Relaxed structures: TaPd5

Biaxial strain was applied to TaPd5 in the (010) plane. Positive strain is tensile. The atoms and the rest of the lattice relaxed, so that the only stress is the imposed one.

TaPd5 (Cmmm), relaxed in GAM (VASP):
{"group": "Cmmm", "cell": {"a": 4.018, "b": 11.854, "c": 4.009}, "sites": [["Pd", "2c", 0, 0.5, 0.5], ["Pd", "4i", 0, 0.339, 0], ["Pd", "4j", 0, 0.1635, 0.5], ["Ta", "2a", 0, 0, 0]]}

TaPd5 (Cmmm), relaxed in r2SCAN+D3(BJ)+SOC (our DFT code):
{"group": "Cmmm", "cell": {"a": 3.931, "b": 11.554, "c": 3.939}, "sites": [["Pd", "2c", 0, 0.5, 0.5], ["Pd", "4i", 0, 0.34, 0], ["Pd", "4j", 0, 0.1641, 0.5], ["Ta", "2a", 0, 0, 0]]}

TaPd5 (Cmmm), relaxed in HSE12s+SOC (our DFT code):
{"group": "Cmmm", "cell": {"a": 3.942, "b": 11.608, "c": 3.957}, "sites": [["Pd", "2c", 0, 0.5, 0.5], ["Pd", "4i", 0, 0.3418, 0], ["Pd", "4j", 0, 0.1627, 0.5], ["Ta", "2a", 0, 0, 0]]}

TaPd5 (Cmmm), +0.8% biaxial strain in the (010) plane, relaxed in r2SCAN (our DFT code):
{"group": "Cmmm", "cell": {"a": 3.983, "b": 11.515, "c": 3.994}, "sites": [["Pd", "2c", 0, 0.5, 0.5], ["Pd", "4i", 0, 0.3407, 0], ["Pd", "4j", 0, 0.1635, 0.5], ["Ta", "2a", 0, 0, 0]]}

TaPd5 (Cmmm), +0.8% biaxial strain in the (010) plane, relaxed in PBEsol (our DFT code):
{"group": "Cmmm", "cell": {"a": 3.954, "b": 11.445, "c": 3.966}, "sites": [["Pd", "2c", 0, 0.5, 0.5], ["Pd", "4i", 0, 0.3398, 0], ["Pd", "4j", 0, 0.1641, 0.5], ["Ta", "2a", 0, 0, 0]]}

TaPd5 (Cmmm), +0.8% biaxial strain in the (010) plane, relaxed in GAM (VASP):
{"group": "Cmmm", "cell": {"a": 4.051, "b": 11.744, "c": 4.041}, "sites": [["Pd", "2c", 0, 0.5, 0.5], ["Pd", "4i", 0, 0.339, 0], ["Pd", "4j", 0, 0.1633, 0.5], ["Ta", "2a", 0, 0, 0]]}

TaPd5 (Cmmm), +0.8% biaxial strain in the (010) plane, relaxed in r2SCAN+D3(BJ)+SOC (our DFT code):
{"group": "Cmmm", "cell": {"a": 3.962, "b": 11.446, "c": 3.971}, "sites": [["Pd", "2c", 0, 0.5, 0.5], ["Pd", "4i", 0, 0.34, 0], ["Pd", "4j", 0, 0.1639, 0.5], ["Ta", "2a", 0, 0, 0]]}

TaPd5 (Cmmm), +0.8% biaxial strain in the (010) plane, relaxed in HSE06 (our DFT code):
{"group": "Cmmm", "cell": {"a": 3.977, "b": 11.525, "c": 3.992}, "sites": [["Pd", "2c", 0, 0.5, 0.5], ["Pd", "4i", 0, 0.3417, 0], ["Pd", "4j", 0, 0.1629, 0.5], ["Ta", "2a", 0, 0, 0]]}

TaPd5 (Cmmm), +0.8% biaxial strain in the (010) plane, relaxed in HSE12s+SOC (our DFT code):
{"group": "Cmmm", "cell": {"a": 3.973, "b": 11.501, "c": 3.988}, "sites": [["Pd", "2c", 0, 0.5, 0.5], ["Pd", "4i", 0, 0.3418, 0], ["Pd", "4j", 0, 0.1625, 0.5], ["Ta", "2a", 0, 0, 0]]}

TaPd5 (Cmmm), +1.6% biaxial strain in the (010) plane, relaxed in r2SCAN (our DFT code):
{"group": "Cmmm", "cell": {"a": 4.015, "b": 11.405, "c": 4.025}, "sites": [["Pd", "2c", 0, 0.5, 0.5], ["Pd", "4i", 0, 0.3407, 0], ["Pd", "4j", 0, 0.1634, 0.5], ["Ta", "2a", 0, 0, 0]]}

TaPd5 (Cmmm), +1.6% biaxial strain in the (010) plane, relaxed in PBEsol (our DFT code):
{"group": "Cmmm", "cell": {"a": 3.985, "b": 11.336, "c": 3.997}, "sites": [["Pd", "2c", 0, 0.5, 0.5], ["Pd", "4i", 0, 0.3398, 0], ["Pd", "4j", 0, 0.164, 0.5], ["Ta", "2a", 0, 0, 0]]}

TaPd5 (Cmmm), +1.6% biaxial strain in the (010) plane, relaxed in GAM (VASP):
{"group": "Cmmm", "cell": {"a": 4.083, "b": 11.632, "c": 4.073}, "sites": [["Pd", "2c", 0, 0.5, 0.5], ["Pd", "4i", 0, 0.339, 0], ["Pd", "4j", 0, 0.1632, 0.5], ["Ta", "2a", 0, 0, 0]]}

TaPd5 (Cmmm), +1.6% biaxial strain in the (010) plane, relaxed in r2SCAN+D3(BJ)+SOC (our DFT code):
{"group": "Cmmm", "cell": {"a": 3.994, "b": 11.336, "c": 4.002}, "sites": [["Pd", "2c", 0, 0.5, 0.5], ["Pd", "4i", 0, 0.3401, 0], ["Pd", "4j", 0, 0.1637, 0.5], ["Ta", "2a", 0, 0, 0]]}

TaPd5 (Cmmm), +1.6% biaxial strain in the (010) plane, relaxed in HSE06 (our DFT code):
{"group": "Cmmm", "cell": {"a": 4.008, "b": 11.413, "c": 4.023}, "sites": [["Pd", "2c", 0, 0.5, 0.5], ["Pd", "4i", 0, 0.3417, 0], ["Pd", "4j", 0, 0.1627, 0.5], ["Ta", "2a", 0, 0, 0]]}

TaPd5 (Cmmm), +1.6% biaxial strain in the (010) plane, relaxed in HSE12s+SOC (our DFT code):
{"group": "Cmmm", "cell": {"a": 4.005, "b": 11.387, "c": 4.02}, "sites": [["Pd", "2c", 0, 0.5, 0.5], ["Pd", "4i", 0, 0.3419, 0], ["Pd", "4j", 0, 0.1624, 0.5], ["Ta", "2a", 0, 0, 0]]}

TaPd5 (Cmmm), +2.4% biaxial strain in the (010) plane, relaxed in r2SCAN (our DFT code):
{"group": "Cmmm", "cell": {"a": 4.047, "b": 11.293, "c": 4.057}, "sites": [["Pd", "2c", 0, 0.5, 0.5], ["Pd", "4i", 0, 0.3408, 0], ["Pd", "4j", 0, 0.1632, 0.5], ["Ta", "2a", 0, 0, 0]]}

TaPd5 (Cmmm), +2.4% biaxial strain in the (010) plane, relaxed in PBEsol (our DFT code):
{"group": "Cmmm", "cell": {"a": 4.016, "b": 11.226, "c": 4.029}, "sites": [["Pd", "2c", 0, 0.5, 0.5], ["Pd", "4i", 0, 0.3398, 0], ["Pd", "4j", 0, 0.1638, 0.5], ["Ta", "2a", 0, 0, 0]]}

TaPd5 (Cmmm), +2.4% biaxial strain in the (010) plane, relaxed in GAM (VASP):
{"group": "Cmmm", "cell": {"a": 4.115, "b": 11.516, "c": 4.105}, "sites": [["Pd", "2c", 0, 0.5, 0.5], ["Pd", "4i", 0, 0.339, 0], ["Pd", "4j", 0, 0.163, 0.5], ["Ta", "2a", 0, 0, 0]]}

TaPd5 (Cmmm), +2.4% biaxial strain in the (010) plane, relaxed in r2SCAN+D3(BJ)+SOC (our DFT code):
{"group": "Cmmm", "cell": {"a": 4.025, "b": 11.225, "c": 4.034}, "sites": [["Pd", "2c", 0, 0.5, 0.5], ["Pd", "4i", 0, 0.3401, 0], ["Pd", "4j", 0, 0.1636, 0.5], ["Ta", "2a", 0, 0, 0]]}

TaPd5 (Cmmm), +2.4% biaxial strain in the (010) plane, relaxed in HSE06 (our DFT code):
{"group": "Cmmm", "cell": {"a": 4.04, "b": 11.3, "c": 4.055}, "sites": [["Pd", "2c", 0, 0.5, 0.5], ["Pd", "4i", 0, 0.3417, 0], ["Pd", "4j", 0, 0.1625, 0.5], ["Ta", "2a", 0, 0, 0]]}

TaPd5 (Cmmm), +2.4% biaxial strain in the (010) plane, relaxed in HSE12s+SOC (our DFT code):
{"group": "Cmmm", "cell": {"a": 4.036, "b": 11.27, "c": 4.052}, "sites": [["Pd", "2c", 0, 0.5, 0.5], ["Pd", "4i", 0, 0.3419, 0], ["Pd", "4j", 0, 0.1622, 0.5], ["Ta", "2a", 0, 0, 0]]}

TaPd5 (Cmmm), +2.4% biaxial strain in the (010) plane, other dimensions held, relaxed in r2SCAN (our DFT code):
{"group": "Cmmm", "cell": {"a": 4.047, "b": 11.624, "c": 4.057}, "sites": [["Pd", "2c", 0, 0.5, 0.5], ["Pd", "4i", 0, 0.3423, 0], ["Pd", "4j", 0, 0.1624, 0.5], ["Ta", "2a", 0, 0, 0]]}

TaPd5 (Cmmm), +2.4% biaxial strain in the (010) plane, other dimensions held, relaxed in PBEsol (our DFT code):
{"group": "Cmmm", "cell": {"a": 4.016, "b": 11.554, "c": 4.029}, "sites": [["Pd", "2c", 0, 0.5, 0.5], ["Pd", "4i", 0, 0.3411, 0], ["Pd", "4j", 0, 0.1632, 0.5], ["Ta", "2a", 0, 0, 0]]}

TaPd5 (Cmmm), +2.4% biaxial strain in the (010) plane, other dimensions held, relaxed in GAM (VASP):
{"group": "Cmmm", "cell": {"a": 4.115, "b": 11.855, "c": 4.105}, "sites": [["Pd", "2c", 0, 0.5, 0.5], ["Pd", "4i", 0, 0.3399, 0], ["Pd", "4j", 0, 0.1624, 0.5], ["Ta", "2a", 0, 0, 0]]}

TaPd5 (Cmmm), +2.4% biaxial strain in the (010) plane, other dimensions held, relaxed in r2SCAN+D3(BJ)+SOC (our DFT code):
{"group": "Cmmm", "cell": {"a": 4.025, "b": 11.554, "c": 4.034}, "sites": [["Pd", "2c", 0, 0.5, 0.5], ["Pd", "4i", 0, 0.3414, 0], ["Pd", "4j", 0, 0.1629, 0.5], ["Ta", "2a", 0, 0, 0]]}

TaPd5 (Cmmm), +2.4% biaxial strain in the (010) plane, other dimensions held, relaxed in HSE06 (our DFT code):
{"group": "Cmmm", "cell": {"a": 4.04, "b": 11.631, "c": 4.055}, "sites": [["Pd", "2c", 0, 0.5, 0.5], ["Pd", "4i", 0, 0.3434, 0], ["Pd", "4j", 0, 0.1616, 0.5], ["Ta", "2a", 0, 0, 0]]}

TaPd5 (Cmmm), +2.4% biaxial strain in the (010) plane, other dimensions held, relaxed in HSE12s+SOC (our DFT code):
{"group": "Cmmm", "cell": {"a": 4.036, "b": 11.608, "c": 4.052}, "sites": [["Pd", "2c", 0, 0.5, 0.5], ["Pd", "4i", 0, 0.3436, 0], ["Pd", "4j", 0, 0.1612, 0.5], ["Ta", "2a", 0, 0, 0]]}
